Relaxed structures: Cmce Ga(100) on P-3m1 MgBe2N2(0001)

2 cells of Ga(100) on 9 of MgBe2N2(0001), with [011] along [11-20]; the film is strained by +0.9% and −1.7% in the plane and +0.7% along its normal. The learned potential PET-MAD placed the film on the substrate, for up to three pairs of terminations. DFT then relaxed up to 6 Å on each side of the interface, with the rest of the substrate held and the rest of the film rigid, and the same atoms of each slab alone.

The interface (Be72Ga48Mg36N72), relaxed in r2SCAN+rVV10:
228
Lattice="8.8116 0 0 -4.4058 7.6311 0 0 0 46.08" pbc="T T F"
Be 1.471 0.849 6.757
Be 4.408 0.849 6.757
Be 7.346 0.849 6.757
Be 0.003 3.392 6.757
Be 2.94 3.392 6.757
Be 5.877 3.392 6.757
Be -1.466 5.936 6.757
Be 1.471 5.936 6.757
Be 4.408 5.936 6.757
N 0.002 1.696 7.105
N 2.939 1.696 7.105
N 5.877 1.696 7.105
N -1.467 4.24 7.105
N 1.471 4.24 7.105
N 4.408 4.24 7.105
N -2.935 6.784 7.105
N 0.002 6.784 7.105
N 2.939 6.784 7.105
Mg 0.005 0.002 8.552
Mg 2.943 0.002 8.552
Mg 5.88 0.002 8.552
Mg -1.463 2.545 8.552
Mg 1.474 2.545 8.552
Mg 4.411 2.545 8.552
Mg -2.932 5.089 8.552
Mg 0.005 5.089 8.552
Mg 2.943 5.089 8.552
N 1.473 0.849 9.953
N 4.41 0.849 9.953
N 7.347 0.849 9.953
N 0.004 3.393 9.953
N 2.941 3.393 9.953
N 5.878 3.393 9.953
N -1.465 5.936 9.953
N 1.473 5.936 9.953
N 4.41 5.936 9.953
Be 0.003 1.697 10.425
Be 2.94 1.697 10.425
Be 5.877 1.697 10.425
Be -1.466 4.241 10.425
Be 1.471 4.241 10.425
Be 4.409 4.241 10.425
Be -2.934 6.785 10.425
Be 0.003 6.785 10.425
Be 2.94 6.785 10.425
Be 1.469 0.848 11.716
Be 4.406 0.848 11.716
Be 7.343 0.848 11.716
Be 0 3.392 11.716
Be 2.937 3.392 11.716
Be 5.874 3.392 11.716
Be -1.469 5.935 11.716
Be 1.469 5.935 11.716
Be 4.406 5.935 11.716
N 0 1.696 12.196
N 2.937 1.696 12.196
N 5.874 1.696 12.196
N -1.469 4.239 12.196
N 1.469 4.239 12.196
N 4.406 4.239 12.196
N -2.937 6.783 12.196
N 0 6.783 12.196
N 2.937 6.783 12.196
Mg 0 0 13.593
Mg 2.937 0 13.593
Mg 5.874 0 13.593
Mg -1.469 2.544 13.593
Mg 1.469 2.544 13.593
Mg 4.406 2.544 13.593
Mg -2.937 5.087 13.593
Mg 0 5.087 13.593
Mg 2.937 5.087 13.593
N 1.469 0.848 14.989
N 4.406 0.848 14.989
N 7.343 0.848 14.989
N 0 3.392 14.989
N 2.937 3.392 14.989
N 5.874 3.392 14.989
N -1.469 5.935 14.989
N 1.469 5.935 14.989
N 4.406 5.935 14.989
Be 0 1.696 15.469
Be 2.937 1.696 15.469
Be 5.874 1.696 15.469
Be -1.469 4.239 15.469
Be 1.469 4.239 15.469
Be 4.406 4.239 15.469
Be -2.937 6.783 15.469
Be 0 6.783 15.469
Be 2.937 6.783 15.469
Be 1.469 0.848 16.77
Be 4.406 0.848 16.77
Be 7.343 0.848 16.77
Be 0 3.392 16.77
Be 2.937 3.392 16.77
Be 5.874 3.392 16.77
Be -1.469 5.935 16.77
Be 1.469 5.935 16.77
Be 4.406 5.935 16.77
N 0 1.696 17.249
N 2.937 1.696 17.249
N 5.874 1.696 17.249
N -1.469 4.239 17.249
N 1.469 4.239 17.249
N 4.406 4.239 17.249
N -2.937 6.783 17.249
N 0 6.783 17.249
N 2.937 6.783 17.249
Mg 0 0 18.646
Mg 2.937 0 18.646
Mg 5.874 0 18.646
Mg -1.469 2.544 18.646
Mg 1.469 2.544 18.646
Mg 4.406 2.544 18.646
Mg -2.937 5.087 18.646
Mg 0 5.087 18.646
Mg 2.937 5.087 18.646
N 1.469 0.848 20.043
N 4.406 0.848 20.043
N 7.343 0.848 20.043
N 0 3.392 20.043
N 2.937 3.392 20.043
N 5.874 3.392 20.043
N -1.469 5.935 20.043
N 1.469 5.935 20.043
N 4.406 5.935 20.043
Be 0 1.696 20.522
Be 2.937 1.696 20.522
Be 5.874 1.696 20.522
Be -1.469 4.239 20.522
Be 1.469 4.239 20.522
Be 4.406 4.239 20.522
Be -2.937 6.783 20.522
Be 0 6.783 20.522
Be 2.937 6.783 20.522
Be 1.469 0.848 21.818
Be 4.404 0.848 21.819
Be 7.345 0.85 21.821
Be 0 3.389 21.82
Be 2.937 3.389 21.819
Be 5.876 3.391 21.824
Be -1.468 5.937 21.818
Be 1.468 5.937 21.813
Be 4.408 5.937 21.818
N 0.001 1.696 22.295
N 2.936 1.695 22.292
N 5.875 1.702 22.305
N -1.472 4.236 22.304
N 1.469 4.24 22.288
N 4.412 4.236 22.302
N -2.936 6.785 22.29
N 0.001 6.784 22.286
N 2.937 6.784 22.287
Mg 5.874 0 23.695
Mg -1.455 2.538 23.724
Mg 4.395 2.533 23.71
Mg 1.469 2.55 23.7
Mg -2.93 5.104 23.705
Mg 0.005 5.09 23.694
Mg 2.935 5.091 23.688
Mg -1.461 7.627 23.697
Mg 4.402 7.628 23.697
N 4.399 0.846 25.107
N 7.348 0.845 25.122
N 0.013 3.389 25.128
N 2.941 3.391 25.111
N -1.464 5.943 25.101
N 1.472 5.934 25.13
N 4.408 5.94 25.098
N 1.471 0.843 25.156
N 5.881 3.401 25.288
Be 0.001 1.695 25.522
Be 2.945 1.696 25.512
Be 1.477 4.246 25.517
Be 4.353 4.283 25.533
Be -2.935 6.77 25.504
Be 0.007 6.78 25.51
Be 2.936 6.779 25.505
Be 5.871 1.621 25.573
Be -1.395 4.29 25.566
Ga 5.865 3.406 27.453
Ga 1.448 0.581 28.064
Ga 3.569 4.316 28.149
Ga 6.026 0.944 28.211
Ga 1.322 3.124 28.304
Ga -0.753 4.554 28.313
Ga 3.612 6.997 28.311
Ga -0.631 7.248 28.299
Ga 6.919 2.347 30.335
Ga 0.503 1.755 30.447
Ga 2.767 5.55 30.412
Ga 0.352 6.047 30.43
Ga 4.6 1.125 30.451
Ga 2.89 2.897 30.485
Ga -3.672 6.765 30.463
Ga -2.051 4.929 30.553
Ga 6.221 1.004 32.646
Ga 3.661 4.205 32.649
Ga -0.573 7.492 32.635
Ga 1.443 0.409 32.662
Ga 1.261 3.057 32.676
Ga 6.04 3.612 32.671
Ga -0.418 4.84 32.675
Ga 3.49 6.851 32.665
Ga 4.611 1.115 34.847
Ga 0.542 1.71 34.849
Ga 6.95 2.319 34.838
Ga 2.885 2.913 34.836
Ga -1.998 4.931 34.847
Ga 2.745 5.526 34.849
Ga 0.342 6.135 34.838
Ga -3.724 6.728 34.836
Ga 1.425 0.308 37.068
Ga 6.269 1.068 37.065
Ga 1.232 2.966 37.073
Ga 6.073 3.721 37.077
Ga 3.628 4.124 37.068
Ga -0.34 4.883 37.065
Ga 3.434 6.782 37.073
Ga -0.535 7.537 37.077
Ga 4.752 1.243 39.324
Ga 0.518 1.541 39.323
Ga 6.983 2.494 39.324
Ga 2.751 2.797 39.325
Ga -1.857 5.058 39.324
Ga 2.721 5.356 39.323
Ga 0.375 6.31 39.324
Ga 4.953 6.612 39.325

The strained slab of Cmce Ga(100) alone (Ga48), relaxed in r2SCAN+rVV10:
48
Lattice="8.8116 0 0 -4.4058 7.6311 0 0 0 25.6" pbc="T T F"
Ga 1.5 0.565 7.26
Ga 6.118 0.935 7.259
Ga 1.465 3.128 7.26
Ga 6.084 3.498 7.261
Ga 3.703 4.38 7.26
Ga -0.49 4.751 7.259
Ga 3.668 6.944 7.26
Ga -0.524 7.313 7.261
Ga 4.599 1.096 9.501
Ga 0.599 1.798 9.501
Ga 6.989 2.259 9.498
Ga 2.988 2.964 9.498
Ga -2.009 4.912 9.501
Ga 2.802 5.614 9.501
Ga 0.38 6.075 9.499
Ga -3.62 6.779 9.498
Ga 1.505 0.419 11.713
Ga 6.246 0.998 11.713
Ga 1.338 3.056 11.716
Ga 6.08 3.636 11.712
Ga 3.708 4.235 11.713
Ga -0.363 4.813 11.713
Ga 3.541 6.872 11.716
Ga -0.529 7.452 11.712
Ga 4.656 1.124 13.903
Ga 0.588 1.719 13.905
Ga 6.996 2.328 13.894
Ga 2.931 2.921 13.892
Ga -1.952 4.939 13.903
Ga 2.791 5.535 13.905
Ga 0.387 6.143 13.894
Ga -3.678 6.737 13.892
Ga 1.471 0.317 16.124
Ga 6.315 1.076 16.121
Ga 1.278 2.975 16.129
Ga 6.119 3.73 16.133
Ga 3.674 4.132 16.124
Ga -0.294 4.892 16.121
Ga 3.48 6.79 16.129
Ga -0.49 7.545 16.133
Ga 4.798 1.251 18.38
Ga 0.564 1.55 18.379
Ga 7.029 2.503 18.379
Ga 2.796 2.805 18.381
Ga -1.811 5.067 18.38
Ga 2.767 5.365 18.379
Ga 0.421 6.318 18.379
Ga -3.812 6.621 18.381
